Relaxed point defects in HfSi5N8 (Pnma)

Each is one defect in a periodic cell, named by the atoms that it adds and removes. Nearby atoms may have rearranged, and its site needn't be the most stable one. Unless it was free, the lattice is the bulk crystal's, which may come from another functional.

One interstitial N atom (Hf16N129Si80, charge -1), loosely relaxed in r2SCAN:
225
Lattice="7.7429 -5.9311 0 7.7429 5.9311 0 0 0 27.0735" pbc="T T T"
Si 9.863 -2.216 0.647
Si 9.858 0.748 0.645
Si 2.115 0.751 0.645
Si 9.854 3.715 0.647
N 5.773 -3.701 1.079
N 2.929 -0.732 1.132
N 5.773 -0.735 1.078
N 10.676 -0.731 1.135
N 13.515 -0.739 1.095
N 2.933 2.23 1.135
N 5.773 2.234 1.095
N 10.672 2.231 1.132
N 8.23 -2.216 1.25
N 8.233 -5.184 1.272
N 8.233 0.751 1.272
N 8.233 3.715 1.277
Si 7.401 -3.698 1.717
Si 7.4 -0.734 1.717
Si 7.397 2.233 1.748
Si 7.397 5.196 1.747
Si 4.373 -0.728 2.124
Si 12.115 -0.742 2.148
Si 4.372 2.239 2.148
Si 12.116 2.226 2.125
N 4.344 -2.216 3.058
N 12.081 -2.217 3.086
N 4.353 0.748 3.076
N 12.095 0.751 3.077
N 7.27 -3.691 3.427
N 7.268 -0.741 3.425
N 7.275 2.229 3.455
N 7.275 5.201 3.455
Si 7.377 -5.171 4.395
Si 7.195 -2.215 4.351
Si 7.377 0.738 4.395
Si 7.291 3.715 4.423
Si 4.323 -2.217 4.798
Si 11.921 -2.217 4.842
Si 4.421 0.718 4.817
Si 12.164 0.78 4.818
N 9.794 -2.216 4.926
N 3.703 -0.739 5.428
N 0.994 0.747 5.377
N 8.736 0.753 5.378
N 11.445 2.237 5.429
N 8.644 3.715 5.448
N 5.908 -2.217 5.462
N 8.443 -2.213 5.505
N 6.036 0.682 5.466
N 13.779 0.817 5.465
N 5.924 3.714 5.456
N 11.605 -0.638 5.575
N 3.862 2.135 5.575
Hf 9.614 -3.678 6.395
Hf 9.615 -0.75 6.397
Hf 1.851 -0.732 6.417
Hf 9.592 2.23 6.417
Hf 5.774 -3.695 7.124
Hf 5.775 -0.736 7.124
Hf 13.457 -0.732 7.062
Hf 5.714 2.231 7.062
N 7.623 -3.7 8.113
N 4.841 -2.216 8.11
N 9.867 -2.215 8.064
N 12.585 -2.216 8.101
N 7.62 -0.731 8.117
N 2.14 0.745 8.054
N 4.86 0.734 8.115
N 9.884 0.758 8.056
N 12.604 0.765 8.116
N 7.615 2.227 8.08
N 9.868 3.716 8.066
N 7.615 5.204 8.079
Si 8.281 -5.189 8.73
Si 8.28 -2.215 8.742
Si 8.281 0.757 8.731
Si 8.258 3.716 8.72
Si 3.489 -2.216 9.118
Si 11.239 -2.216 9.111
Si 3.502 0.746 9.11
Si 11.245 0.755 9.112
N 3.431 -0.734 10.076
N 11.177 -0.732 10.071
N 3.434 2.231 10.071
N 11.174 2.234 10.077
N 8.248 -5.184 10.469
N 8.247 -2.216 10.477
N 8.249 0.753 10.47
N 8.237 3.715 10.464
Si 8.275 -3.702 11.409
Si 8.275 -0.73 11.409
Si 8.273 2.235 11.405
Si 8.273 5.196 11.405
Si 3.557 -0.734 11.784
Si 11.301 -0.733 11.781
Si 3.558 2.232 11.78
Si 11.3 2.233 11.785
N 4.392 -2.216 12.255
N 12.134 -2.216 12.25
N 4.392 0.749 12.252
N 12.135 0.75 12.252
N 6.832 -3.699 12.403
N 9.679 -3.702 12.444
N 1.934 -0.737 12.444
N 6.832 -0.732 12.404
N 9.679 -0.733 12.444
N 6.831 2.233 12.403
N 9.677 2.233 12.445
N 6.831 5.198 12.403
Si 6.012 -2.216 12.888
Si 13.755 0.75 12.888
Si 6.012 0.75 12.888
Si 6.011 3.716 12.887
Si 9.491 -3.701 14.163
Si 1.747 -0.736 14.162
Si 9.491 -0.735 14.163
Si 9.489 2.231 14.163
N 5.826 -2.216 14.621
N 5.825 0.749 14.621
N 13.568 0.75 14.621
N 5.825 3.715 14.62
N 8.676 -5.184 14.667
N 8.676 -2.218 14.666
N 8.676 0.747 14.667
N 8.675 3.713 14.667
N 3.361 -0.735 14.826
N 11.105 -0.735 14.827
N 3.362 2.23 14.827
N 11.104 2.231 14.827
Si 4.202 -2.217 15.266
Si 11.945 -2.218 15.267
Si 4.202 0.748 15.267
Si 11.945 0.748 15.267
Si 7.231 -5.183 15.64
Si 7.232 -2.218 15.64
Si 7.231 0.748 15.64
Si 7.23 3.714 15.64
N 7.259 -3.701 16.59
N 7.26 -0.735 16.59
N 7.258 2.23 16.59
N 7.259 5.196 16.59
N 4.325 -2.218 16.993
N 12.068 -2.218 16.993
N 4.325 0.748 16.993
N 12.068 0.748 16.994
Si 4.274 -0.736 17.939
Si 12.016 -0.735 17.939
Si 4.273 2.23 17.939
Si 12.017 2.23 17.94
Si 7.247 -3.701 18.313
Si 7.247 -0.735 18.313
Si 7.246 2.23 18.313
Si 7.246 5.196 18.313
N 7.906 -5.184 18.958
N 5.647 -3.701 18.999
N 7.907 -2.218 18.958
N 2.946 -0.736 18.99
N 5.647 -0.736 18.998
N 10.689 -0.735 18.99
N 13.39 -0.736 18.998
N 7.907 0.747 18.958
N 2.945 2.23 18.99
N 5.647 2.23 18.998
N 10.689 2.23 18.991
N 7.907 3.713 18.958
Hf 9.755 -2.218 19.968
Hf 2.011 0.746 19.968
Hf 9.754 0.747 19.968
Hf 9.754 3.714 19.968
Hf 5.876 -2.217 20.64
Hf 5.876 0.747 20.638
Hf 13.62 0.746 20.639
Hf 5.876 3.712 20.638
N 6.809 -3.701 21.616
N 9.511 -3.702 21.606
N 1.768 -0.737 21.606
N 6.809 -0.736 21.617
N 9.511 -0.736 21.606
N 6.809 2.23 21.616
N 9.511 2.229 21.606
N 6.809 5.195 21.616
N 4.029 -2.219 21.653
N 11.771 -2.219 21.65
N 4.029 0.747 21.652
N 11.771 0.747 21.651
Si 3.366 -0.736 22.296
Si 11.109 -0.736 22.295
Si 3.366 2.229 22.295
Si 11.108 2.229 22.296
Si 8.137 -3.701 22.667
Si 8.137 -0.736 22.667
Si 8.137 2.23 22.667
Si 8.137 5.195 22.667
N 8.185 -5.185 23.612
N 8.187 -2.219 23.613
N 8.185 0.747 23.612
N 8.184 3.712 23.614
N 3.363 -0.735 24.017
N 11.11 -0.736 24.016
N 3.367 2.23 24.016
N 11.107 2.229 24.017
Si 3.331 -2.219 24.966
Si 11.08 -2.218 24.967
Si 3.333 0.749 24.966
Si 11.077 0.746 24.967
Si 8.048 -5.185 25.339
Si 8.053 -2.218 25.34
Si 8.048 0.748 25.339
Si 8.046 3.713 25.341
N 7.206 -3.701 25.774
N 7.206 -0.736 25.773
N 7.204 2.229 25.779
N 7.204 5.196 25.778
N 4.778 -2.219 25.932
N 12.522 -2.219 25.941
N 4.778 0.748 25.937
N 12.521 0.746 25.938
N 9.676 -2.216 25.985
N 1.928 0.75 25.985
N 9.671 0.748 25.985
N 9.67 3.714 25.987
Si 5.589 -3.701 26.435
Si 5.589 -0.735 26.434
Si 13.332 -0.736 26.45
Si 5.589 2.23 26.45

One interstitial N atom (Hf16N129Si80, charge -3), loosely relaxed in r2SCAN:
225
Lattice="7.7429 -5.9311 0 7.7429 5.9311 0 0 0 27.0735" pbc="T T T"
Si 9.835 -2.219 0.631
Si 9.829 0.742 0.62
Si 2.086 0.752 0.619
Si 9.845 3.712 0.628
N 5.775 -3.713 1.083
N 13.505 -0.758 1.081
N 2.918 -0.722 1.06
N 5.775 -0.727 1.082
N 10.659 -0.733 1.073
N 2.916 2.227 1.072
N 5.762 2.25 1.081
N 10.661 2.216 1.061
N 8.208 -5.188 1.236
N 8.213 -2.219 1.243
N 8.208 0.75 1.236
N 8.221 3.712 1.239
Si 7.4 -3.699 1.779
Si 7.4 -0.74 1.779
Si 7.391 2.235 1.753
Si 7.391 5.189 1.753
Si 12.085 -0.751 2.117
Si 4.34 -0.722 2.096
Si 4.342 2.245 2.116
Si 12.083 2.215 2.096
N 4.232 -2.219 2.95
N 11.954 -2.219 3.048
N 12.04 0.73 3.021
N 4.297 0.764 3.02
N 7.293 2.246 3.445
N 7.293 5.177 3.445
N 7.345 -3.713 3.47
N 7.343 -0.725 3.47
Si 7.296 -5.203 4.395
Si 7.295 0.764 4.396
Si 7.499 -2.219 4.536
Si 7.371 3.711 4.476
Si 11.133 -2.219 4.636
Si 4.237 -2.219 4.69
N 9.425 -2.218 4.741
Si 12.036 0.727 4.785
Si 4.293 0.766 4.785
N 5.811 -2.22 5.225
N 3.599 -0.725 5.295
N 11.341 2.217 5.296
N 5.905 0.732 5.383
N 13.648 0.761 5.382
N 8.821 3.712 5.359
N 8.548 -5.21 5.518
N 11.394 -0.702 5.49
N 8.546 0.77 5.52
N 3.65 2.195 5.489
N 6.187 3.712 5.649
N 7.739 -2.219 6.331
Hf 1.875 -0.724 6.428
Hf 9.617 2.216 6.427
Hf 9.365 -3.643 6.463
Hf 9.366 -0.796 6.463
Hf 5.927 -3.644 6.959
Hf 5.928 -0.797 6.959
Hf 13.44 -0.749 7.014
Hf 5.699 2.24 7.016
N 4.886 -2.221 7.982
N 4.891 0.65 8.031
N 12.635 0.841 8.032
N 9.855 -2.219 8.119
N 12.567 -2.22 8.081
N 2.135 0.749 8.075
N 9.877 0.744 8.076
N 9.879 3.711 8.068
N 7.583 2.234 8.156
N 7.584 5.189 8.155
N 7.613 -3.759 8.29
N 7.613 -0.681 8.292
Si 8.261 3.712 8.729
Si 8.288 -5.23 8.795
Si 8.254 -2.22 8.781
Si 8.287 0.792 8.796
Si 3.576 -2.22 9.035
Si 3.571 0.729 9.042
Si 11.314 0.762 9.043
Si 11.252 -2.22 9.099
N 3.508 -0.751 10.047
N 11.25 2.242 10.047
N 11.242 -0.72 10.061
N 3.499 2.212 10.061
N 8.317 -5.209 10.54
N 8.297 -2.219 10.532
N 8.317 0.77 10.54
N 8.293 3.712 10.498
Si 8.336 -3.71 11.425
Si 8.336 -0.728 11.426
Si 8.337 2.246 11.432
Si 8.337 5.178 11.432
Si 3.62 -0.743 11.743
Si 11.363 2.235 11.744
Si 11.358 -0.729 11.755
Si 3.615 2.222 11.755
N 4.452 -2.219 12.257
N 12.183 -2.219 12.259
N 4.446 0.742 12.259
N 12.189 0.752 12.259
N 6.894 -3.705 12.437
N 6.894 -0.732 12.438
N 6.891 2.235 12.442
N 6.891 5.19 12.442
N 9.745 -3.706 12.463
N 2.008 -0.75 12.461
N 9.746 -0.734 12.463
N 9.75 2.242 12.461
Si 6.067 -2.219 12.885
Si 6.063 0.748 12.887
Si 13.806 0.746 12.887
Si 6.056 3.712 12.891
Si 9.546 -3.703 14.163
Si 1.806 -0.738 14.163
Si 9.546 -0.736 14.164
Si 9.549 2.231 14.163
N 5.875 -2.218 14.63
N 5.874 0.749 14.631
N 13.617 0.747 14.631
N 5.872 3.713 14.635
N 8.733 -2.219 14.688
N 0.99 0.745 14.687
N 8.733 0.748 14.687
N 8.733 3.712 14.689
N 3.413 -0.736 14.844
N 11.154 -0.735 14.844
N 3.411 2.23 14.844
N 11.155 2.23 14.844
Si 4.253 -2.218 15.261
Si 11.992 -2.218 15.263
Si 4.252 0.748 15.262
Si 11.994 0.748 15.262
Si 7.28 -5.185 15.64
Si 7.28 -2.218 15.64
Si 7.28 0.748 15.64
Si 7.28 3.713 15.641
N 7.3 -3.701 16.599
N 7.3 -0.735 16.599
N 7.299 2.23 16.6
N 7.299 5.196 16.6
N 4.358 -2.218 16.994
N 12.097 -2.217 16.996
N 4.357 0.748 16.995
N 12.1 0.748 16.996
Si 4.291 -0.735 17.93
Si 12.033 -0.735 17.931
Si 4.289 2.23 17.93
Si 12.034 2.231 17.93
Si 7.261 -3.701 18.315
Si 7.261 -0.735 18.315
Si 7.261 2.23 18.316
Si 7.261 5.196 18.316
N 7.915 -5.184 18.97
N 5.659 -3.701 18.997
N 7.915 -2.218 18.968
N 2.956 -0.735 18.975
N 5.659 -0.735 18.996
N 10.698 -0.734 18.977
N 13.401 -0.735 18.997
N 7.915 0.748 18.97
N 2.954 2.231 18.976
N 5.658 2.23 18.996
N 10.699 2.232 18.976
N 7.915 3.713 18.97
Hf 9.769 -2.217 19.962
Hf 2.027 0.747 19.962
Hf 9.77 0.749 19.962
Hf 9.77 3.715 19.962
Hf 5.88 -2.216 20.63
Hf 5.88 0.749 20.63
Hf 13.624 0.747 20.63
Hf 5.88 3.713 20.63
N 6.803 -3.7 21.611
N 9.51 -3.701 21.591
N 4.025 -2.218 21.634
N 11.767 -2.218 21.634
N 1.767 -0.735 21.593
N 6.803 -0.735 21.612
N 9.51 -0.735 21.591
N 4.025 0.747 21.634
N 11.768 0.748 21.634
N 6.804 2.231 21.612
N 9.511 2.231 21.593
N 6.803 5.195 21.612
Si 3.365 -0.736 22.288
Si 11.107 -0.735 22.287
Si 3.364 2.23 22.287
Si 11.108 2.231 22.289
Si 8.136 -3.7 22.657
Si 8.136 -0.735 22.658
Si 8.136 2.231 22.658
Si 8.136 5.196 22.658
N 8.182 -5.184 23.592
N 8.187 -2.218 23.594
N 8.183 0.748 23.592
N 8.184 3.713 23.595
N 3.371 -0.737 24.001
N 11.11 -0.735 24
N 3.368 2.23 24
N 11.115 2.23 24.002
Si 3.334 -2.218 24.963
Si 11.069 -2.218 24.96
Si 3.331 0.747 24.961
Si 11.074 0.747 24.961
Si 8.035 -5.183 25.325
Si 8.038 -2.218 25.328
Si 8.035 0.747 25.325
Si 8.039 3.713 25.329
N 7.189 -3.701 25.739
N 7.189 -0.736 25.739
N 7.189 2.23 25.745
N 7.189 5.195 25.745
N 4.777 -2.219 25.928
N 12.515 -2.219 25.916
N 4.776 0.748 25.923
N 12.519 0.745 25.923
N 9.658 -2.218 25.959
N 9.656 0.745 25.951
N 1.913 0.751 25.95
N 9.661 3.713 25.958
Si 5.59 -3.703 26.449
Si 5.59 -0.734 26.448
Si 13.325 -0.74 26.445
Si 5.582 2.233 26.444

One interstitial N atom (Hf16N129Si80, charge +2, atomic moments summing to 0.7 μB), loosely relaxed in r2SCAN:
225
Lattice="7.7429 -5.9311 0 7.7429 5.9311 0 0 0 27.0735" pbc="T T T"
Si 9.865 -2.217 0.624
Si 2.111 0.745 0.635
Si 9.849 0.745 0.629
Si 9.865 3.707 0.624
N 5.746 -3.706 1.046
N 13.49 -0.737 1.046
N 5.772 -0.742 1.097
N 5.772 2.231 1.097
N 2.919 -0.736 1.152
N 10.662 -0.731 1.155
N 2.919 2.227 1.151
N 10.661 2.222 1.155
N 8.217 -5.186 1.289
N 8.244 -2.208 1.272
N 8.236 0.745 1.298
N 8.244 3.699 1.272
Si 7.375 -3.672 1.618
Si 7.375 5.161 1.619
Si 7.399 -0.736 1.72
Si 7.399 2.226 1.72
Si 4.368 -0.735 2.112
Si 12.115 -0.748 2.097
Si 4.367 2.226 2.111
Si 12.115 2.239 2.097
N 4.339 -2.22 3.069
N 12.082 -2.221 3.069
N 4.355 0.746 3.08
N 12.168 0.745 3.081
N 7.116 -3.619 3.358
N 7.118 5.111 3.359
N 7.307 -0.742 3.463
N 7.307 2.233 3.463
Si 6.972 -5.186 4.043
N 1.071 0.748 4.195
Si 7.344 -2.212 4.41
Si 7.337 0.746 4.376
Si 7.344 3.703 4.41
Si 4.381 -2.223 4.781
Si 12.124 -2.218 4.781
Si 4.397 0.745 4.794
Si 12.092 0.745 4.813
N 1.331 0.742 5.357
N 8.681 0.745 5.413
N 13.772 0.745 5.449
N 8.694 -2.345 5.471
N 5.983 -2.222 5.477
N 3.748 -0.741 5.467
N 11.459 -0.74 5.456
N 5.996 0.745 5.472
N 3.748 2.231 5.468
N 11.46 2.23 5.456
N 5.983 3.712 5.476
N 8.695 3.833 5.47
Hf 9.563 -0.731 6.408
Hf 9.564 2.22 6.409
Hf 9.757 -3.627 6.642
Hf 2.014 -0.817 6.642
Hf 5.766 -3.694 7.113
Hf 5.757 -0.733 7.108
Hf 13.509 -0.749 7.113
Hf 5.758 2.223 7.107
N 9.892 0.744 8.038
N 7.645 -3.707 8.09
N 4.85 -2.219 8.104
N 9.899 -2.189 8.111
N 7.636 -0.738 8.08
N 2.122 0.744 8.122
N 4.809 0.745 8.082
N 12.602 0.744 8.084
N 7.636 2.226 8.079
N 4.849 3.707 8.104
N 9.9 3.678 8.111
N 7.645 5.195 8.091
Si 8.245 -5.187 8.799
Si 8.262 -2.212 8.779
Si 8.294 0.744 8.757
Si 8.262 3.7 8.779
Si 11.259 0.745 9.132
Si 3.545 -2.237 9.189
Si 11.287 -2.204 9.189
Si 3.527 0.745 9.192
N 3.457 -0.744 10.099
N 11.202 -0.722 10.089
N 3.456 2.234 10.099
N 11.202 2.212 10.089
N 8.238 -5.187 10.497
N 8.244 -2.221 10.481
N 8.255 0.745 10.466
N 8.244 3.71 10.481
Si 8.272 -0.734 11.441
Si 8.272 2.222 11.441
Si 8.269 -3.701 11.453
Si 8.269 5.189 11.453
Si 3.559 -0.74 11.841
Si 11.305 -0.731 11.831
Si 3.559 2.23 11.841
Si 11.305 2.221 11.831
N 4.399 -2.225 12.248
N 12.142 -2.217 12.248
N 4.398 0.745 12.253
N 12.144 0.745 12.259
N 6.824 -3.702 12.406
N 6.825 -0.736 12.397
N 9.676 -0.738 12.449
N 6.825 2.226 12.396
N 9.676 2.224 12.449
N 6.824 5.192 12.406
N 9.675 -3.703 12.456
N 1.932 -0.742 12.456
Si 6.015 -2.219 12.915
Si 6.015 0.745 12.914
Si 13.758 0.745 12.92
Si 6.014 3.709 12.915
Si 9.487 -3.705 14.195
Si 1.744 -0.74 14.195
Si 9.488 -0.74 14.189
Si 9.488 2.226 14.189
N 5.823 -2.219 14.628
N 5.824 0.745 14.627
N 13.566 0.745 14.632
N 5.823 3.708 14.628
N 8.669 -5.188 14.668
N 8.668 -2.222 14.666
N 8.668 0.743 14.663
N 8.668 3.707 14.666
N 3.368 -0.739 14.813
N 11.11 -0.739 14.813
N 3.369 2.226 14.813
N 11.11 2.226 14.813
Si 4.199 -2.222 15.285
Si 11.942 -2.221 15.285
Si 4.2 0.744 15.285
Si 11.941 0.744 15.285
Si 7.228 -5.188 15.663
Si 7.227 -2.221 15.66
Si 7.229 0.743 15.66
Si 7.227 3.708 15.66
N 7.257 -3.704 16.596
N 7.257 -0.739 16.595
N 7.257 2.226 16.595
N 7.257 5.191 16.596
N 4.313 -2.221 16.997
N 12.056 -2.221 16.997
N 4.314 0.744 16.997
N 12.055 0.744 16.998
Si 4.261 -0.739 17.95
Si 12.004 -0.738 17.95
Si 4.262 2.227 17.949
Si 12.003 2.227 17.949
Si 7.237 -3.704 18.326
Si 7.236 -0.739 18.324
Si 7.237 2.227 18.324
Si 7.236 5.192 18.325
N 7.895 -5.187 18.962
N 5.635 -3.704 18.998
N 7.895 -2.221 18.962
N 2.93 -0.738 18.992
N 5.635 -0.739 19
N 10.674 -0.739 18.992
N 13.378 -0.738 19
N 7.895 0.744 18.962
N 2.931 2.228 18.99
N 5.636 2.227 18.999
N 10.673 2.227 18.991
N 7.895 3.71 18.962
Hf 9.74 -2.223 19.968
Hf 1.998 0.747 19.968
Hf 9.74 0.745 19.967
Hf 9.741 3.709 19.968
Hf 5.864 -2.223 20.637
Hf 5.865 0.745 20.637
Hf 13.607 0.748 20.637
Hf 5.864 3.711 20.638
N 6.793 -3.704 21.622
N 9.499 -3.704 21.61
N 1.756 -0.738 21.609
N 6.79 -0.739 21.621
N 9.497 -0.738 21.608
N 6.792 2.228 21.621
N 9.498 2.227 21.608
N 6.791 5.195 21.621
N 4.02 -2.22 21.656
N 11.763 -2.222 21.655
N 4.021 0.744 21.653
N 11.763 0.744 21.655
Si 3.356 -0.736 22.285
Si 11.097 -0.739 22.283
Si 3.356 2.225 22.285
Si 11.098 2.228 22.282
Si 8.124 -3.704 22.658
Si 8.123 -0.738 22.657
Si 8.123 2.227 22.657
Si 8.124 5.193 22.657
N 8.171 -5.187 23.615
N 8.172 -2.221 23.614
N 8.173 0.744 23.614
N 8.173 3.71 23.614
N 3.356 -0.733 24.017
N 11.092 -0.742 24.014
N 3.357 2.222 24.017
N 11.093 2.23 24.014
Si 3.322 -2.217 24.944
Si 11.065 -2.225 24.944
Si 11.052 0.744 24.94
Si 3.326 0.744 24.956
Si 8.047 -5.187 25.323
Si 8.045 -2.217 25.324
Si 8.038 0.745 25.324
Si 8.045 3.706 25.323
N 7.212 -3.703 25.802
N 7.207 -0.739 25.797
N 7.207 2.227 25.797
N 7.212 5.192 25.802
N 4.764 -2.216 25.936
N 12.507 -2.227 25.936
N 12.505 0.744 25.913
N 9.668 -2.22 25.987
N 1.921 0.746 25.996
N 4.765 0.744 25.958
N 9.66 0.746 25.99
N 9.668 3.711 25.987
Si 5.571 -3.705 26.384
Si 5.586 -0.738 26.427
Si 13.314 -0.738 26.385
Si 5.586 2.227 26.427

One interstitial N atom (Hf16N129Si80, charge -2, atomic moments summing to 0.7 μB), loosely relaxed in r2SCAN:
225
Lattice="7.7429 -5.9311 0 7.7429 5.9311 0 0 0 27.0735" pbc="T T T"
Si 9.807 -2.218 0.641
Si 9.809 0.74 0.627
Si 2.066 0.754 0.627
Si 9.817 3.713 0.626
N 5.742 -3.71 1.068
N 10.632 -3.697 1.1
N 2.887 -0.724 1.077
N 5.742 -0.731 1.067
N 10.632 -0.739 1.099
N 13.482 -0.745 1.075
N 5.739 2.235 1.075
N 10.63 2.219 1.077
N 8.188 -5.183 1.256
N 8.185 -2.217 1.266
N 8.188 0.748 1.256
N 8.196 3.714 1.256
Si 7.361 2.233 1.74
Si 7.361 5.194 1.74
Si 7.356 -3.7 1.763
Si 7.356 -0.735 1.763
Si 4.32 -0.724 2.088
Si 12.067 -0.744 2.117
Si 4.324 2.239 2.117
Si 12.062 2.219 2.088
N 4.217 -2.218 2.961
N 12.021 0.739 3.029
N 4.278 0.756 3.028
N 12.023 -2.218 3.053
N 7.241 2.244 3.446
N 7.242 5.187 3.446
N 7.22 -3.714 3.455
N 7.219 -0.717 3.455
Si 7.228 -5.185 4.389
Si 7.227 0.755 4.389
Si 7.254 3.716 4.43
Si 7.367 -2.214 4.486
Si 4.169 -2.216 4.692
N 9.163 -2.212 4.789
Si 11.965 -2.216 4.819
Si 11.976 0.743 4.785
Si 4.233 0.756 4.784
N 5.742 -2.214 5.264
N 3.504 -0.727 5.289
N 11.247 2.226 5.29
N 5.846 0.742 5.408
N 13.59 0.76 5.408
N 5.861 3.716 5.433
N 8.476 -5.2 5.525
N 11.346 -0.716 5.458
N 8.473 0.771 5.527
N 3.601 2.216 5.457
N 8.542 3.717 5.523
N 7.724 -2.212 6.339
Hf 9.36 -3.636 6.408
Hf 9.362 -0.792 6.406
Hf 1.791 -0.71 6.447
Hf 9.532 2.211 6.446
Hf 5.924 -3.628 6.972
Hf 5.924 -0.799 6.974
Hf 13.489 -0.709 7.093
Hf 5.747 2.212 7.093
N 4.879 -2.215 7.989
N 4.884 0.688 8.029
N 12.63 0.815 8.031
N 9.861 -2.212 8.082
N 12.587 -2.214 8.068
N 2.131 0.744 8.062
N 9.875 0.762 8.062
N 9.871 3.718 8.066
N 7.591 2.241 8.191
N 7.591 5.195 8.191
N 7.602 -3.746 8.304
N 7.602 -0.68 8.303
Si 8.298 -5.205 8.815
Si 8.27 -2.213 8.788
Si 8.298 0.778 8.814
Si 8.281 3.718 8.777
Si 3.567 -2.214 9.043
Si 11.248 -2.213 9.085
Si 3.553 0.737 9.051
Si 11.297 0.767 9.051
N 3.511 -0.741 10.039
N 11.242 -0.718 10.046
N 3.498 2.223 10.046
N 11.254 2.245 10.04
N 8.35 -5.201 10.543
N 8.335 -2.214 10.531
N 8.349 0.773 10.542
N 8.323 3.717 10.517
Si 8.366 -3.701 11.435
Si 8.366 -0.727 11.435
Si 8.367 2.245 11.447
Si 8.367 5.19 11.448
Si 3.647 -0.736 11.745
Si 11.39 2.239 11.746
Si 11.386 -0.727 11.75
Si 3.643 2.229 11.75
N 4.486 -2.214 12.232
N 12.221 -2.214 12.229
N 4.481 0.749 12.232
N 12.224 0.754 12.233
N 6.92 -3.7 12.43
N 6.92 -0.728 12.43
N 6.918 2.238 12.436
N 6.918 5.196 12.436
N 9.778 -3.7 12.458
N 2.039 -0.744 12.461
N 9.778 -0.731 12.458
N 9.782 2.244 12.46
Si 6.095 -2.214 12.884
Si 6.091 0.752 12.887
Si 13.834 0.751 12.887
Si 6.086 3.717 12.889
Si 9.578 -3.702 14.165
Si 1.838 -0.737 14.168
Si 9.578 -0.735 14.165
Si 9.58 2.232 14.168
N 5.904 -2.217 14.622
N 5.901 0.749 14.623
N 13.644 0.749 14.623
N 5.898 3.714 14.625
N 8.762 -2.219 14.678
N 1.02 0.746 14.678
N 8.762 0.748 14.678
N 8.762 3.713 14.681
N 3.448 -0.737 14.832
N 11.189 -0.737 14.829
N 3.445 2.228 14.83
N 11.19 2.229 14.832
Si 4.284 -2.22 15.262
Si 12.022 -2.22 15.263
Si 4.281 0.746 15.262
Si 12.024 0.746 15.262
Si 7.309 -5.185 15.636
Si 7.31 -2.219 15.636
Si 7.309 0.747 15.636
Si 7.307 3.712 15.637
N 7.33 -3.703 16.589
N 7.329 -0.736 16.589
N 7.328 2.229 16.59
N 7.328 5.195 16.59
N 4.383 -2.221 16.99
N 12.122 -2.221 16.991
N 4.381 0.744 16.99
N 12.124 0.743 16.99
Si 4.321 -0.739 17.93
Si 12.063 -0.739 17.931
Si 4.32 2.226 17.929
Si 12.065 2.227 17.928
Si 7.295 -3.705 18.31
Si 7.294 -0.739 18.31
Si 7.294 2.227 18.31
Si 7.293 5.192 18.31
N 7.951 -5.188 18.955
N 5.693 -3.706 18.987
N 7.951 -2.222 18.955
N 2.991 -0.741 18.981
N 5.692 -0.739 18.989
N 10.733 -0.74 18.982
N 13.434 -0.74 18.989
N 7.951 0.743 18.955
N 2.991 2.224 18.98
N 5.692 2.226 18.987
N 10.735 2.225 18.979
N 7.951 3.709 18.955
Hf 9.796 -2.226 19.961
Hf 2.053 0.745 19.96
Hf 9.796 0.746 19.96
Hf 9.796 3.705 19.96
Hf 5.891 -2.225 20.629
Hf 5.891 0.745 20.628
Hf 13.634 0.743 20.629
Hf 5.89 3.704 20.628
N 6.82 -3.706 21.604
N 9.525 -3.708 21.591
N 4.043 -2.224 21.65
N 11.786 -2.224 21.649
N 1.782 -0.742 21.589
N 6.82 -0.74 21.603
N 9.525 -0.742 21.589
N 6.821 2.225 21.603
N 9.526 2.224 21.591
N 6.819 5.19 21.602
N 4.043 0.742 21.65
N 11.786 0.741 21.65
Si 3.375 -0.741 22.293
Si 11.118 -0.742 22.294
Si 3.376 2.224 22.293
Si 11.119 2.224 22.293
Si 8.148 5.19 22.65
Si 8.148 -3.707 22.652
Si 8.149 -0.741 22.651
Si 8.148 2.224 22.652
N 8.186 -5.191 23.591
N 8.189 -2.224 23.592
N 8.186 0.742 23.591
N 8.185 3.708 23.591
N 3.348 -0.74 24.008
N 11.089 -0.742 24.009
N 3.347 2.226 24.009
N 11.091 2.224 24.008
Si 3.307 -2.224 24.96
Si 11.046 -2.224 24.965
Si 3.305 0.743 24.962
Si 11.048 0.74 24.962
Si 8.019 -5.188 25.318
Si 8.021 -2.224 25.32
Si 8.019 0.741 25.318
Si 8.019 3.708 25.319
N 7.17 -3.706 25.74
N 7.17 -0.741 25.739
N 7.171 2.225 25.745
N 7.171 5.19 25.745
N 4.751 -2.224 25.923
N 12.493 -2.224 25.924
N 4.751 0.744 25.923
N 12.494 0.741 25.923
N 9.635 -2.222 25.973
N 9.635 0.738 25.963
N 1.892 0.751 25.963
N 9.637 3.71 25.963
Si 5.564 -3.707 26.431
Si 5.564 -0.74 26.431
Si 13.303 -0.741 26.435
Si 5.561 2.226 26.435
